Relaxed structures from a DFT study of Ge on Al's site at the coherent twin boundary on (111) in Al (Fm-3m)

They can include metastable forms, forms that only their symmetry keeps from distorting, and reference structures, such as a clean host or a free molecule. Many lattices were held, and may come from another functional. Learned potentials proposed many of the starting structures, and made any amorphous part.

A periodic cell with the fault and a point defect at one site (191 Al and 1 Ge atoms), relaxed in r2SCAN:
192
Lattice="8.4618 -4.8854 0 0 9.7708 0 0 0 36.9409" pbc="T T T"
Al 5.641 -3.257 2.26
Al 1.41 -0.815 2.258
Al 4.231 -0.815 2.258
Al 7.05 -0.814 2.258
Al -0.001 1.629 2.258
Al 2.821 1.628 2.255
Al 5.642 1.629 2.258
Al 1.41 4.072 2.258
Al 4.231 4.072 2.258
Al 7.053 4.072 2.258
Al 0 6.514 2.26
Al 2.821 6.513 2.258
Al 7.053 -4.07 4.566
Al 5.639 -1.627 4.566
Al 8.459 -1.627 4.565
Al 1.411 0.815 4.559
Al 4.23 0.815 4.559
Al 7.05 0.815 4.566
Al 2.821 3.256 4.559
Al 5.644 3.259 4.565
Al 1.41 5.697 4.566
Al 4.231 5.697 4.566
Al 0.002 8.143 4.566
Al 2.821 8.139 4.565
Al 7.046 -2.439 6.866
Al 0.007 0.004 6.87
Al 2.821 -0.013 6.854
Al 5.634 0.004 6.87
Al 8.456 0.003 6.866
Al 1.399 2.449 6.854
Al 4.242 2.449 6.854
Al 7.057 2.447 6.866
Al 2.821 4.878 6.87
Al 5.647 4.888 6.866
Al 1.411 7.321 6.866
Al 4.23 7.321 6.866
Al 5.641 -3.257 9.192
Al 8.447 -3.251 9.192
Al 4.233 -0.83 9.192
Al 7.048 -0.812 9.192
Ge 2.821 1.628 9.192
Al 5.656 1.634 9.192
Al 1.398 4.081 9.192
Al 4.243 4.081 9.192
Al 7.055 4.073 9.192
Al 0 6.514 9.192
Al 2.821 6.51 9.192
Al 1.408 8.941 9.192
Al 7.046 -2.439 11.517
Al 0.007 0.004 11.513
Al 2.821 -0.013 11.53
Al 5.634 0.004 11.513
Al 8.456 0.003 11.517
Al 1.399 2.449 11.53
Al 4.242 2.449 11.53
Al 7.057 2.447 11.517
Al 2.821 4.878 11.513
Al 5.647 4.888 11.517
Al 1.411 7.321 11.517
Al 4.23 7.321 11.517
Al 7.053 -4.07 13.817
Al 5.639 -1.627 13.817
Al 8.459 -1.627 13.819
Al 1.411 0.815 13.824
Al 4.23 0.815 13.824
Al 7.05 0.815 13.817
Al 2.821 3.256 13.824
Al 5.644 3.259 13.819
Al 1.41 5.697 13.817
Al 4.231 5.697 13.817
Al 0.002 8.143 13.817
Al 2.821 8.139 13.819
Al 5.641 -3.257 16.124
Al 1.41 -0.815 16.126
Al 4.231 -0.815 16.126
Al 7.05 -0.814 16.126
Al -0.001 1.629 16.126
Al 2.821 1.628 16.128
Al 5.642 1.629 16.126
Al 1.41 4.072 16.126
Al 4.231 4.072 16.126
Al 7.053 4.072 16.126
Al 0 6.514 16.124
Al 2.821 6.513 16.126
Al 4.231 -2.443 18.43
Al 7.051 -2.443 18.43
Al -0.001 0 18.429
Al 2.821 -0.001 18.43
Al 5.642 0 18.429
Al 1.41 2.443 18.43
Al 4.231 2.443 18.43
Al 7.052 2.443 18.43
Al 0 4.886 18.43
Al 2.821 4.886 18.429
Al 5.641 4.886 18.43
Al 1.41 7.328 18.43
Al 7.051 -4.071 20.734
Al 2.821 -1.629 20.734
Al 5.642 -1.629 20.734
Al 1.41 0.814 20.733
Al 4.231 0.814 20.733
Al 7.052 0.814 20.734
Al -0.001 3.257 20.734
Al 2.821 3.258 20.733
Al 5.642 3.257 20.734
Al 1.41 5.7 20.734
Al 4.231 5.7 20.734
Al 0 8.142 20.734
Al 5.641 -3.257 23.039
Al 1.41 -0.815 23.039
Al 4.231 -0.815 23.039
Al 7.051 -0.814 23.039
Al -0.001 1.628 23.039
Al 2.821 1.628 23.04
Al 5.642 1.628 23.039
Al 1.41 4.072 23.039
Al 4.231 4.072 23.039
Al 7.052 4.071 23.039
Al 0 6.514 23.039
Al 2.821 6.513 23.039
Al 4.231 -2.443 25.34
Al 7.051 -2.443 25.34
Al -0.001 0 25.341
Al 2.821 0 25.341
Al 5.642 0 25.341
Al 1.41 2.443 25.341
Al 4.231 2.443 25.341
Al 7.052 2.443 25.34
Al 0 4.886 25.34
Al 2.821 4.886 25.341
Al 5.641 4.886 25.34
Al 1.41 7.328 25.34
Al 7.051 -4.071 27.662
Al 2.821 -1.629 27.662
Al 5.641 -1.629 27.662
Al 1.41 0.814 27.662
Al 4.231 0.814 27.662
Al 7.052 0.814 27.662
Al 0 3.257 27.662
Al 2.821 3.257 27.662
Al 5.641 3.257 27.662
Al 1.41 5.7 27.662
Al 4.231 5.7 27.662
Al 0 8.142 27.662
Al 4.231 -2.443 29.984
Al 7.051 -2.443 29.984
Al -0.001 0 29.984
Al 2.821 0 29.984
Al 5.642 0 29.984
Al 1.41 2.443 29.984
Al 4.231 2.443 29.984
Al 7.052 2.443 29.984
Al 0 4.886 29.984
Al 2.821 4.886 29.984
Al 5.641 4.886 29.984
Al 1.41 7.328 29.984
Al 5.641 -3.257 32.285
Al 1.41 -0.815 32.285
Al 4.231 -0.815 32.285
Al 7.051 -0.814 32.285
Al -0.001 1.628 32.285
Al 2.821 1.628 32.284
Al 5.642 1.628 32.285
Al 1.41 4.072 32.285
Al 4.231 4.072 32.285
Al 7.052 4.071 32.285
Al 0 6.514 32.285
Al 2.821 6.513 32.285
Al 7.051 -4.071 34.59
Al 2.821 -1.629 34.591
Al 5.642 -1.629 34.59
Al 1.41 0.814 34.591
Al 4.231 0.814 34.591
Al 7.052 0.814 34.59
Al -0.001 3.257 34.591
Al 2.821 3.258 34.591
Al 5.642 3.257 34.591
Al 1.41 5.7 34.59
Al 4.231 5.7 34.59
Al 0 8.142 34.59
Al 4.231 -2.443 36.894
Al 7.051 -2.443 36.894
Al -0.001 0 36.895
Al 2.821 -0.001 36.894
Al 5.642 0 36.895
Al 1.41 2.443 36.894
Al 4.231 2.443 36.894
Al 7.052 2.443 36.894
Al 0 4.886 36.894
Al 2.821 4.886 36.895
Al 5.641 4.886 36.894
Al 1.41 7.328 36.894

A periodic cell with the fault and a point defect at one site (191 Al and 1 Ge atoms), relaxed in r2SCAN:
192
Lattice="8.4618 -4.8854 0 0 9.7708 0 0 0 36.9409" pbc="T T T"
Al 5.636 -3.254 2.256
Al 1.409 -0.814 2.253
Al 4.228 -0.813 2.261
Al 7.052 -0.818 2.261
Al 0 1.628 2.253
Al 2.826 1.631 2.256
Al 5.644 1.63 2.261
Al 1.41 4.068 2.261
Al 4.234 4.073 2.261
Al 7.052 4.072 2.253
Al 0 6.508 2.256
Al 2.818 6.516 2.261
Al 7.038 -4.064 4.544
Al 1.423 0.822 4.544
Al 0 8.127 4.544
Al 2.813 -1.624 4.57
Al 5.635 -1.627 4.567
Al 4.235 0.818 4.567
Al 7.053 0.808 4.567
Al 0 3.249 4.57
Al 2.826 3.259 4.567
Al 5.648 3.261 4.57
Al 1.409 5.694 4.567
Al 4.227 5.704 4.567
Ge 0 0 6.812
Al 4.232 -2.443 6.871
Al 7.045 -2.43 6.87
Al 2.835 -0.001 6.87
Al 5.641 0 6.87
Al 4.23 2.442 6.871
Al 7.043 2.43 6.87
Al 1.417 2.456 6.87
Al 0 4.886 6.871
Al 2.821 4.885 6.87
Al 5.627 4.885 6.87
Al 1.418 7.316 6.87
Al 5.65 -3.262 9.19
Al 1.413 -0.816 9.199
Al 4.235 -0.818 9.195
Al 7.053 -0.809 9.195
Al 0 1.631 9.199
Al 2.812 1.623 9.19
Al 5.636 1.627 9.195
Al 1.409 4.077 9.195
Al 4.227 4.067 9.195
Al 7.049 4.07 9.199
Al 0 6.524 9.19
Al 2.826 6.512 9.195
Al 4.234 -2.445 11.518
Al 7.052 -2.441 11.518
Al 0 0 11.514
Al 2.822 -0.001 11.518
Al 5.641 0 11.517
Al 1.41 2.444 11.518
Al 4.228 2.441 11.518
Al 7.05 2.442 11.518
Al 0 4.889 11.518
Al 2.821 4.885 11.517
Al 5.64 4.884 11.518
Al 1.412 7.328 11.518
Al 7.052 -4.072 13.82
Al 2.822 -1.629 13.818
Al 5.641 -1.629 13.821
Al 1.409 0.814 13.82
Al 4.231 0.815 13.821
Al 7.052 0.814 13.821
Al 0 3.259 13.818
Al 2.821 3.256 13.821
Al 5.64 3.256 13.818
Al 1.41 5.7 13.821
Al 4.231 5.7 13.821
Al 0 8.143 13.82
Al 5.641 -3.257 16.125
Al 1.411 -0.815 16.125
Al 4.232 -0.814 16.126
Al 7.051 -0.813 16.126
Al 0 1.629 16.125
Al 2.821 1.629 16.125
Al 5.641 1.628 16.126
Al 1.41 4.072 16.126
Al 4.23 4.071 16.126
Al 7.051 4.071 16.125
Al 0 6.514 16.125
Al 2.821 6.513 16.126
Al 4.231 -2.443 18.43
Al 7.051 -2.443 18.43
Al 0 0 18.427
Al 2.821 0 18.43
Al 5.641 0 18.43
Al 1.41 2.443 18.43
Al 4.231 2.443 18.43
Al 7.051 2.443 18.43
Al 0 4.885 18.43
Al 2.821 4.885 18.43
Al 5.641 4.885 18.43
Al 1.41 7.328 18.43
Al 7.052 -4.071 20.733
Al 2.821 -1.629 20.734
Al 5.641 -1.628 20.733
Al 1.41 0.814 20.733
Al 4.231 0.814 20.733
Al 7.051 0.814 20.733
Al 0 3.257 20.734
Al 2.821 3.257 20.733
Al 5.641 3.257 20.734
Al 1.41 5.7 20.733
Al 4.231 5.7 20.733
Al 0 8.143 20.733
Al 5.641 -3.257 23.039
Al 1.41 -0.814 23.04
Al 4.231 -0.815 23.039
Al 7.052 -0.814 23.039
Al 0 1.628 23.04
Al 2.821 1.629 23.039
Al 5.641 1.628 23.039
Al 1.41 4.072 23.039
Al 4.231 4.071 23.039
Al 7.051 4.071 23.04
Al 0 6.514 23.039
Al 2.821 6.514 23.039
Al 4.231 -2.443 25.34
Al 7.051 -2.443 25.34
Al 0 0 25.34
Al 2.821 0 25.34
Al 5.641 0 25.34
Al 1.41 2.443 25.34
Al 4.231 2.443 25.34
Al 7.052 2.443 25.34
Al 0 4.886 25.34
Al 2.821 4.885 25.34
Al 5.641 4.886 25.34
Al 1.41 7.328 25.34
Al 7.051 -4.071 27.662
Al 2.821 -1.629 27.662
Al 5.641 -1.628 27.662
Al 1.41 0.814 27.662
Al 4.231 0.814 27.662
Al 7.051 0.814 27.662
Al 0 3.258 27.662
Al 2.821 3.257 27.662
Al 5.641 3.257 27.662
Al 1.41 5.7 27.662
Al 4.231 5.7 27.662
Al 0 8.142 27.662
Al 4.23 -2.442 29.984
Al 7.051 -2.442 29.984
Al 0 0 29.983
Al 2.821 0 29.984
Al 5.641 0 29.985
Al 1.411 2.443 29.984
Al 4.231 2.443 29.984
Al 7.051 2.442 29.984
Al 0 4.885 29.984
Al 2.821 4.885 29.985
Al 5.641 4.886 29.984
Al 1.41 7.328 29.984
Al 5.641 -3.257 32.285
Al 1.411 -0.815 32.285
Al 4.231 -0.814 32.284
Al 7.051 -0.814 32.284
Al 0 1.629 32.285
Al 2.821 1.629 32.285
Al 5.641 1.628 32.284
Al 1.41 4.072 32.284
Al 4.23 4.071 32.284
Al 7.051 4.071 32.285
Al 0 6.514 32.285
Al 2.821 6.513 32.284
Al 7.051 -4.071 34.591
Al 2.821 -1.629 34.591
Al 5.641 -1.628 34.591
Al 1.411 0.815 34.591
Al 4.231 0.814 34.591
Al 7.051 0.814 34.591
Al 0 3.257 34.591
Al 2.821 3.257 34.591
Al 5.641 3.257 34.591
Al 1.41 5.699 34.591
Al 4.231 5.7 34.591
Al 0 8.141 34.591
Al 4.229 -2.442 36.894
Al 7.051 -2.442 36.894
Al 0 0 36.893
Al 2.821 0 36.894
Al 5.641 0 36.898
Al 1.411 2.443 36.894
Al 4.233 2.444 36.894
Al 7.051 2.442 36.894
Al 0 4.883 36.894
Al 2.821 4.885 36.898
Al 5.64 4.885 36.894
Al 1.411 7.327 36.894

A periodic cell with the fault and a point defect at one site (191 Al and 1 Ge atoms), relaxed in r2SCAN:
192
Lattice="8.4618 -4.8854 0 0 9.7708 0 0 0 36.9409" pbc="T T T"
Al 8.453 -3.252 2.248
Al 2.83 1.634 2.248
Al 1.41 8.946 2.248
Al 5.637 -3.254 2.261
Al 4.223 -0.81 2.265
Al 7.047 -0.813 2.261
Al 5.645 1.632 2.261
Al 1.41 4.062 2.265
Al 4.236 4.073 2.261
Al 7.059 4.076 2.265
Al 0.001 6.509 2.261
Al 2.82 6.509 2.261
Al 5.64 -1.628 4.568
Al 8.453 -1.614 4.568
Ge 1.41 0.814 4.573
Al 4.247 0.815 4.568
Al 7.051 0.814 4.567
Al 8.454 3.243 4.568
Al 2.829 3.271 4.568
Al 5.642 3.257 4.568
Al 1.41 5.699 4.568
Al 4.231 5.7 4.567
Al 7.035 5.7 4.568
Al 2.829 8.128 4.568
Al 4.236 -2.445 6.87
Al 7.059 -2.447 6.867
Al 2.831 -0.006 6.884
Al 5.646 -0.003 6.87
Al 4.224 2.439 6.867
Al 7.046 2.44 6.87
Al 1.41 2.454 6.884
Al 0.001 4.891 6.87
Al 2.82 4.891 6.87
Al 5.637 4.882 6.87
Al 8.452 4.88 6.884
Al 1.41 7.336 6.867
Al 5.643 -3.258 9.19
Al 1.41 -0.814 9.197
Al 4.234 -0.816 9.19
Al 7.053 -0.815 9.19
Al 0 1.628 9.197
Al 2.82 1.628 9.197
Al 5.639 1.627 9.19
Al 1.41 4.075 9.19
Al 4.229 4.07 9.19
Al 7.048 4.069 9.19
Al 0 6.516 9.19
Al 2.821 6.516 9.19
Al 4.231 -2.443 11.514
Al 7.051 -2.442 11.514
Al 2.822 -0.001 11.517
Al 5.642 0 11.514
Al 1.41 2.444 11.517
Al 4.232 2.443 11.514
Al 7.051 2.442 11.514
Al 0 4.886 11.514
Al 2.821 4.886 11.514
Al 5.64 4.885 11.514
Al 8.461 4.885 11.517
Al 1.41 7.327 11.514
Al 7.051 -4.071 13.817
Al 2.82 -1.629 13.817
Al 5.641 -1.628 13.817
Al 1.41 0.814 13.819
Al 4.231 0.815 13.817
Al 7.051 0.814 13.817
Al -0.001 3.257 13.817
Al 2.821 3.257 13.817
Al 5.642 3.257 13.817
Al 1.41 5.699 13.817
Al 4.231 5.7 13.817
Al 0 8.142 13.817
Al 5.641 -3.257 16.124
Al 1.41 -0.815 16.123
Al 4.231 -0.814 16.123
Al 7.051 -0.814 16.124
Al -0.001 1.629 16.123
Al 2.821 1.629 16.123
Al 5.642 1.628 16.124
Al 1.41 4.071 16.123
Al 4.231 4.072 16.124
Al 7.052 4.071 16.123
Al 0 6.514 16.124
Al 2.821 6.514 16.124
Al 4.231 -2.443 18.428
Al 7.051 -2.442 18.427
Al 0 0 18.428
Al 2.82 0 18.428
Al 5.642 0 18.428
Al 1.41 2.443 18.428
Al 4.232 2.443 18.427
Al 7.051 2.442 18.428
Al 0 4.886 18.428
Al 2.821 4.886 18.428
Al 5.641 4.886 18.428
Al 1.41 7.327 18.427
Al 7.051 -4.071 20.732
Al 2.821 -1.629 20.732
Al 5.641 -1.628 20.731
Al 1.41 0.814 20.732
Al 4.231 0.815 20.732
Al 7.051 0.814 20.731
Al 0 3.257 20.732
Al 2.821 3.257 20.732
Al 5.641 3.257 20.731
Al 1.41 5.7 20.731
Al 4.231 5.7 20.731
Al 0 8.142 20.732
Al 5.641 -3.257 23.038
Al 1.41 -0.815 23.038
Al 4.231 -0.814 23.038
Al 7.051 -0.814 23.038
Al -0.001 1.629 23.038
Al 2.821 1.629 23.038
Al 5.641 1.629 23.038
Al 1.41 4.071 23.038
Al 4.231 4.071 23.038
Al 7.052 4.071 23.038
Al 0 6.514 23.038
Al 2.821 6.514 23.038
Al 4.231 -2.443 25.339
Al 7.051 -2.442 25.339
Al 0 0 25.338
Al 2.821 0 25.338
Al 5.642 0 25.339
Al 1.41 2.443 25.338
Al 4.232 2.443 25.339
Al 7.051 2.442 25.339
Al 0 4.886 25.339
Al 2.821 4.886 25.339
Al 5.641 4.885 25.339
Al 1.41 7.327 25.339
Al 7.051 -4.071 27.661
Al 2.821 -1.629 27.661
Al 5.641 -1.628 27.661
Al 1.41 0.814 27.66
Al 4.231 0.814 27.661
Al 7.051 0.814 27.662
Al 0 3.257 27.661
Al 2.821 3.257 27.661
Al 5.642 3.257 27.661
Al 1.41 5.699 27.661
Al 4.231 5.7 27.662
Al 0 8.142 27.661
Al 4.231 -2.443 29.983
Al 7.051 -2.443 29.983
Al -0.001 0 29.984
Al 2.821 0 29.984
Al 5.642 0 29.983
Al 1.41 2.444 29.984
Al 4.231 2.443 29.983
Al 7.051 2.442 29.983
Al 0 4.886 29.983
Al 2.821 4.886 29.983
Al 5.641 4.885 29.983
Al 1.41 7.328 29.983
Al 5.641 -3.257 32.285
Al 1.41 -0.815 32.285
Al 4.231 -0.815 32.286
Al 7.051 -0.814 32.285
Al -0.001 1.629 32.285
Al 2.821 1.629 32.285
Al 5.641 1.629 32.285
Al 1.41 4.072 32.286
Al 4.231 4.071 32.285
Al 7.051 4.071 32.286
Al 0 6.514 32.285
Al 2.821 6.514 32.285
Al 7.051 -4.071 34.592
Al 2.821 -1.629 34.592
Al 5.64 -1.628 34.591
Al 1.41 0.814 34.59
Al 4.231 0.814 34.592
Al 7.051 0.814 34.594
Al 0 3.257 34.592
Al 2.821 3.257 34.592
Al 5.643 3.258 34.591
Al 1.41 5.698 34.591
Al 4.231 5.7 34.594
Al 0 8.142 34.592
Al 4.229 -2.441 36.897
Al 7.049 -2.441 36.898
Al 0.001 0.001 36.892
Al 2.819 0.001 36.892
Al 5.639 0.001 36.897
Al 1.41 2.441 36.892
Al 4.233 2.444 36.898
Al 7.053 2.444 36.897
Al 0 4.883 36.897
Al 2.82 4.883 36.897
Al 5.643 4.886 36.897
Al 1.41 7.325 36.898

A periodic cell with the fault and a point defect at one site (191 Al and 1 Ge atoms), relaxed in r2SCAN:
192
Lattice="8.4618 -4.8854 0 0 9.7708 0 0 0 36.9409" pbc="T T T"
Al 5.641 -3.257 2.261
Al 8.446 -3.257 2.261
Al 4.239 -0.828 2.261
Al 7.052 -0.814 2.261
Ge 2.821 1.628 2.261
Al 5.657 1.628 2.261
Al 1.403 4.085 2.261
Al 4.238 4.085 2.261
Al 7.051 4.071 2.261
Al 0 6.514 2.261
Al 2.821 6.514 2.261
Al 1.402 8.943 2.261
Al 2.821 -1.62 4.565
Al 5.645 -1.63 4.568
Al 1.401 0.809 4.581
Al 4.24 0.809 4.581
Al 7.055 0.811 4.568
Al 0.007 3.253 4.565
Al 2.821 3.268 4.581
Al 5.634 3.253 4.565
Al 8.458 3.256 4.568
Al 1.411 5.704 4.568
Al 4.23 5.704 4.568
Al 7.048 5.697 4.568
Al 4.231 -2.44 6.868
Al 7.054 -2.444 6.868
Al 2.821 0.002 6.874
Al 5.643 -0.001 6.868
Al 1.412 2.442 6.874
Al 4.229 2.442 6.874
Al 7.049 2.442 6.868
Al 0.002 4.884 6.868
Al 2.821 4.887 6.868
Al 5.639 4.884 6.868
Al 8.46 4.884 6.868
Al 1.41 7.33 6.868
Al 5.641 -3.257 9.191
Al 1.41 -0.814 9.193
Al 4.232 -0.814 9.193
Al 7.052 -0.815 9.193
Al 0 1.628 9.193
Al 2.821 1.628 9.195
Al 5.641 1.628 9.193
Al 1.411 4.072 9.193
Al 4.23 4.072 9.193
Al 7.051 4.071 9.193
Al 0 6.514 9.191
Al 2.821 6.515 9.193
Al 4.231 -2.442 11.516
Al 7.052 -2.443 11.516
Al 0 0 11.515
Al 2.821 0 11.516
Al 5.642 0 11.515
Al 1.41 2.443 11.516
Al 4.231 2.443 11.516
Al 7.051 2.442 11.516
Al 0.001 4.885 11.516
Al 2.821 4.886 11.515
Al 5.641 4.885 11.516
Al 1.41 7.329 11.516
Al 7.051 -4.071 13.819
Al 2.821 -1.629 13.817
Al 5.642 -1.629 13.819
Al 1.41 0.814 13.818
Al 4.232 0.814 13.818
Al 7.052 0.814 13.819
Al 0 3.257 13.817
Al 2.821 3.258 13.818
Al 5.642 3.257 13.817
Al 1.41 5.7 13.819
Al 4.231 5.7 13.819
Al 0 8.142 13.819
Al 5.641 -3.257 16.123
Al 1.41 -0.815 16.124
Al 4.231 -0.815 16.124
Al 7.052 -0.814 16.124
Al -0.001 1.629 16.124
Al 2.821 1.628 16.125
Al 5.642 1.629 16.124
Al 1.41 4.072 16.124
Al 4.231 4.072 16.124
Al 7.051 4.071 16.124
Al 0 6.514 16.123
Al 2.821 6.514 16.124
Al 4.231 -2.443 18.427
Al 7.051 -2.443 18.427
Al 0 0 18.428
Al 2.821 0 18.428
Al 5.641 0 18.428
Al 1.41 2.443 18.428
Al 4.231 2.443 18.428
Al 7.052 2.443 18.427
Al 0 4.886 18.427
Al 2.821 4.886 18.428
Al 5.641 4.886 18.427
Al 1.41 7.328 18.427
Al 7.051 -4.071 20.731
Al 2.821 -1.629 20.731
Al 5.641 -1.629 20.731
Al 1.41 0.814 20.731
Al 4.231 0.814 20.731
Al 7.052 0.814 20.731
Al 0 3.257 20.731
Al 2.821 3.257 20.731
Al 5.641 3.257 20.731
Al 1.41 5.7 20.731
Al 4.231 5.7 20.731
Al 0 8.142 20.731
Al 5.641 -3.257 23.038
Al 1.41 -0.814 23.038
Al 4.231 -0.814 23.038
Al 7.052 -0.814 23.038
Al 0 1.628 23.038
Al 2.821 1.628 23.037
Al 5.642 1.628 23.038
Al 1.41 4.072 23.038
Al 4.231 4.072 23.038
Al 7.051 4.071 23.038
Al 0 6.514 23.038
Al 2.821 6.514 23.038
Al 4.232 -2.443 25.339
Al 7.051 -2.443 25.339
Al -0.001 0 25.339
Al 2.821 0 25.339
Al 5.642 0 25.339
Al 1.411 2.443 25.339
Al 4.231 2.443 25.339
Al 7.052 2.442 25.339
Al 0 4.886 25.339
Al 2.821 4.886 25.339
Al 5.641 4.886 25.339
Al 1.41 7.328 25.339
Al 7.051 -4.071 27.66
Al 2.821 -1.628 27.66
Al 5.641 -1.629 27.66
Al 1.409 0.814 27.661
Al 4.232 0.814 27.661
Al 7.052 0.814 27.66
Al 0 3.257 27.66
Al 2.821 3.258 27.661
Al 5.641 3.257 27.66
Al 1.41 5.7 27.66
Al 4.231 5.7 27.66
Al 0 8.142 27.66
Al 4.231 -2.443 29.983
Al 7.051 -2.442 29.983
Al -0.001 0 29.984
Al 2.821 0 29.983
Al 5.642 0 29.984
Al 1.41 2.443 29.983
Al 4.231 2.443 29.983
Al 7.052 2.443 29.983
Al 0 4.885 29.983
Al 2.821 4.886 29.984
Al 5.641 4.885 29.983
Al 1.41 7.328 29.983
Al 5.641 -3.257 32.287
Al 1.41 -0.814 32.285
Al 4.231 -0.814 32.285
Al 7.05 -0.813 32.284
Al 0 1.628 32.285
Al 2.821 1.628 32.283
Al 5.641 1.628 32.285
Al 1.411 4.071 32.285
Al 4.231 4.071 32.285
Al 7.053 4.072 32.284
Al 0 6.514 32.287
Al 2.821 6.512 32.284
Al 7.054 -4.07 34.594
Al 5.639 -1.627 34.594
Al 8.46 -1.627 34.594
Al 1.412 0.815 34.588
Al 4.229 0.815 34.588
Al 7.049 0.815 34.594
Al 2.821 3.255 34.588
Al 5.643 3.258 34.594
Al 1.411 5.697 34.594
Al 4.23 5.697 34.594
Al 0.002 8.144 34.594
Al 2.821 8.14 34.594
Al 7.048 -2.44 36.896
Al 0.007 0.004 36.899
Al 2.821 -0.009 36.882
Al 5.634 0.004 36.899
Al 8.458 0.002 36.896
Al 1.402 2.447 36.882
Al 4.239 2.447 36.882
Al 7.055 2.445 36.896
Al 2.821 4.877 36.899
Al 5.645 4.887 36.896
Al 1.411 7.324 36.896
Al 4.23 7.324 36.896

A periodic cell with the fault and a point defect at one site (191 Al and 1 Ge atoms), relaxed in r2SCAN:
192
Lattice="8.4618 -4.8854 0 0 9.7708 0 0 0 36.9409" pbc="T T T"
Al 5.648 -3.261 2.259
Al 1.419 -0.819 2.276
Al 4.235 -0.817 2.261
Al 7.052 -0.81 2.261
Al 0 1.638 2.276
Al 2.813 1.624 2.259
Al 5.637 1.627 2.261
Al 1.41 4.076 2.261
Al 4.227 4.068 2.261
Al 7.043 4.066 2.276
Al 0 6.522 2.259
Al 2.825 6.512 2.261
Al 7.053 -4.072 4.573
Al 2.823 -1.63 4.567
Al 5.643 -1.63 4.568
Al 1.409 0.814 4.573
Al 4.229 0.813 4.568
Al 7.052 0.817 4.568
Al 0 3.26 4.567
Al 2.819 3.255 4.568
Al 5.639 3.256 4.567
Al 1.41 5.702 4.568
Al 4.233 5.699 4.568
Al 0 8.144 4.573
Al 4.232 -2.443 6.872
Al 7.051 -2.442 6.872
Al 0 0 6.873
Al 2.821 0 6.872
Al 5.641 0 6.87
Al 1.411 2.443 6.872
Al 4.23 2.442 6.872
Al 7.051 2.442 6.872
Al 0 4.887 6.872
Al 2.821 4.885 6.87
Al 5.641 4.885 6.872
Al 1.411 7.328 6.872
Al 5.641 -3.257 9.193
Al 1.411 -0.814 9.194
Al 4.231 -0.815 9.194
Al 7.052 -0.814 9.194
Al 0 1.629 9.194
Al 2.821 1.629 9.193
Al 5.641 1.628 9.194
Al 1.41 4.072 9.194
Al 4.23 4.071 9.194
Al 7.051 4.071 9.194
Al 0 6.513 9.193
Al 2.821 6.514 9.194
Al 4.231 -2.443 11.517
Al 7.051 -2.442 11.517
Al 0 0 11.515
Al 2.821 0 11.517
Al 5.641 0 11.516
Al 1.411 2.443 11.517
Al 4.231 2.443 11.517
Al 7.051 2.442 11.517
Al 0 4.886 11.517
Al 2.821 4.885 11.516
Al 5.641 4.885 11.517
Al 1.411 7.328 11.517
Al 7.052 -4.071 13.817
Al 2.821 -1.629 13.817
Al 5.641 -1.628 13.817
Al 1.41 0.814 13.817
Al 4.231 0.815 13.817
Al 7.052 0.814 13.817
Al 0 3.258 13.817
Al 2.821 3.257 13.817
Al 5.641 3.257 13.817
Al 1.41 5.699 13.817
Al 4.231 5.7 13.817
Al 0 8.143 13.817
Al 5.641 -3.257 16.123
Al 1.41 -0.814 16.124
Al 4.231 -0.814 16.123
Al 7.051 -0.814 16.123
Al 0 1.629 16.124
Al 2.821 1.629 16.123
Al 5.641 1.628 16.123
Al 1.41 4.071 16.123
Al 4.231 4.071 16.123
Al 7.051 4.071 16.124
Al 0 6.513 16.123
Al 2.82 6.514 16.123
Al 4.231 -2.443 18.427
Al 7.051 -2.443 18.427
Al 0 0 18.427
Al 2.821 0 18.427
Al 5.641 0 18.427
Al 1.41 2.443 18.427
Al 4.231 2.443 18.427
Al 7.051 2.443 18.427
Al 0 4.885 18.427
Al 2.821 4.885 18.427
Al 5.641 4.885 18.427
Al 1.41 7.328 18.427
Al 7.051 -4.071 20.73
Al 2.821 -1.629 20.731
Al 5.641 -1.628 20.731
Al 1.41 0.814 20.73
Al 4.231 0.814 20.731
Al 7.051 0.814 20.731
Al 0 3.258 20.731
Al 2.82 3.257 20.731
Al 5.641 3.257 20.731
Al 1.41 5.7 20.731
Al 4.231 5.699 20.731
Al 0 8.142 20.73
Al 5.641 -3.257 23.037
Al 1.41 -0.814 23.037
Al 4.231 -0.815 23.037
Al 7.052 -0.814 23.037
Al 0 1.628 23.037
Al 2.821 1.629 23.037
Al 5.641 1.628 23.037
Al 1.41 4.071 23.037
Al 4.231 4.071 23.037
Al 7.052 4.071 23.037
Al 0 6.513 23.037
Al 2.821 6.514 23.037
Al 4.231 -2.443 25.337
Al 7.051 -2.442 25.337
Al 0 0 25.339
Al 2.821 0 25.337
Al 5.641 0 25.337
Al 1.411 2.443 25.337
Al 4.231 2.443 25.337
Al 7.051 2.442 25.337
Al 0 4.885 25.337
Al 2.821 4.885 25.337
Al 5.641 4.885 25.337
Al 1.411 7.328 25.337
Al 7.051 -4.071 27.66
Al 2.821 -1.629 27.66
Al 5.641 -1.628 27.66
Al 1.411 0.814 27.66
Al 4.231 0.815 27.66
Al 7.052 0.814 27.66
Al 0 3.258 27.66
Al 2.821 3.257 27.66
Al 5.641 3.257 27.66
Al 1.41 5.699 27.66
Al 4.23 5.7 27.66
Al 0 8.142 27.66
Al 4.23 -2.442 29.981
Al 7.051 -2.442 29.982
Al 0 0 29.98
Al 2.821 0 29.982
Al 5.641 0 29.984
Al 1.411 2.443 29.982
Al 4.232 2.443 29.981
Al 7.051 2.442 29.982
Al 0 4.884 29.981
Al 2.821 4.885 29.984
Al 5.641 4.885 29.982
Al 1.411 7.328 29.982
Al 5.639 -3.256 32.287
Al 1.409 -0.814 32.281
Al 4.229 -0.813 32.286
Al 7.052 -0.817 32.286
Al 0 1.627 32.281
Al 2.823 1.63 32.287
Al 5.643 1.63 32.286
Al 1.41 4.069 32.286
Al 4.233 4.072 32.286
Al 7.053 4.072 32.281
Al 0 6.511 32.287
Al 2.819 6.515 32.286
Al 7.043 -4.066 34.578
Al 2.813 -1.624 34.595
Al 5.637 -1.627 34.592
Al 1.419 0.819 34.578
Al 4.235 0.817 34.592
Al 7.052 0.81 34.592
Al 0 3.249 34.595
Al 2.825 3.259 34.592
Al 5.648 3.261 34.595
Al 1.41 5.695 34.592
Al 4.227 5.702 34.592
Al 0 8.133 34.578
Al 4.231 -2.443 36.897
Al 7.043 -2.428 36.897
Ge 0 0 36.897
Al 2.838 0 36.897
Al 5.641 0 36.897
Al 4.231 2.443 36.897
Al 7.043 2.428 36.897
Al 1.419 2.457 36.897
Al 0 4.885 36.897
Al 2.821 4.885 36.897
Al 5.624 4.885 36.897
Al 1.419 7.313 36.897
